Computed properties of Mg2CuGaSe4 (Aem2)

Mg2CuGaSe4 was built from Mg2CuGaSe4 (I-42m; itself a constructed crystal) by rearranging the Mg and Ga atoms into a pattern of space group Aem2.

Method
HSE06: hybrid DFT (VASP), gave the structure
r2SCAN: meta-GGA DFT (VASP), relaxed for itself
PET-MAD-S 1.6: machine-learned potential, relaxed for itself

Computing times, on virtual CPUs of a shared AMD EPYC server
Method | k-points | One run
HSE06 (VASP) | 2×2×2 | 6 min on 16 CPUs
r2SCAN (VASP) | 4×4×3 | 4.6 min on 8 CPUs
LAK (VASP) | 4×4×3 | 10 min on 4 CPUs
ωB97X (VASP) | 2×2×2 | 3.4 min on 12 CPUs
PET-MAD-S 1.6 | n/a | under 1 s on 1 CPU
One run is the wall time to compute the 16-atom cell from scratch, at fixed geometry with those k-points, plus any analysis of its bands, orbitals and charges, which differs between methods. Semilocal runs correct the energies, forces and stresses of HSE06 (VASP) for a coarse k-mesh, and a single run's time leaves them out.

The HSE06 k-mesh is coarse, which can put its gap about 0.05 eV off.

Structure
data_Mg2CuGaSe4
_symmetry_space_group_name_H-M 'Aem2'
_symmetry_Int_Tables_number 39
_cell_length_a 8.201
_cell_length_b 8.129
_cell_length_c 11.707
_cell_angle_alpha 90
_cell_angle_beta 90
_cell_angle_gamma 90
loop_
_atom_site_label
_atom_site_fract_x
_atom_site_fract_y
_atom_site_fract_z
Mg1 0 0 0.4923
Ga1 0.5 0 0.0085
Cu1 0.7444 0.25 0.2508
Mg2 0.2534 0.25 0.251
Se1 0.7411 0.0082 0.1243
Se2 0.0072 0.25 0.8646
Se3 0.5086 0.25 0.3842

Properties
Property | Method and value
Band gap (eV) | HSE06 gives 1.83, r2SCAN gives 1.08
Formation energy (eV/atom) | HSE06 gives −0.997, r2SCAN gives −0.987, PET-MAD-S 1.6 gives −0.992
Volume per atom (Å³) | HSE06 gives 24.39, r2SCAN gives 24.01, PET-MAD-S 1.6 gives 24.11
Bulk modulus (GPa) | PET-MAD-S 1.6 gives 54

In HSE06 the gap is direct in this ordered cell; the valence edge is mainly Se p and Cu d. ωB97X typically makes a semiconductor's gap 4.2 eV too wide. The hybrid ωB97X in the program VASP disagrees on the band gap, giving 6.32 eV. LDA in the program GPAW disagrees on the band gap, giving 0.59 eV.

Stability
At 0 K, PET-MAD-S 1.6 finds no imaginary vibration at the zone centre. In HSE06 another ordering, of space group C2, lies 15 meV/atom lower.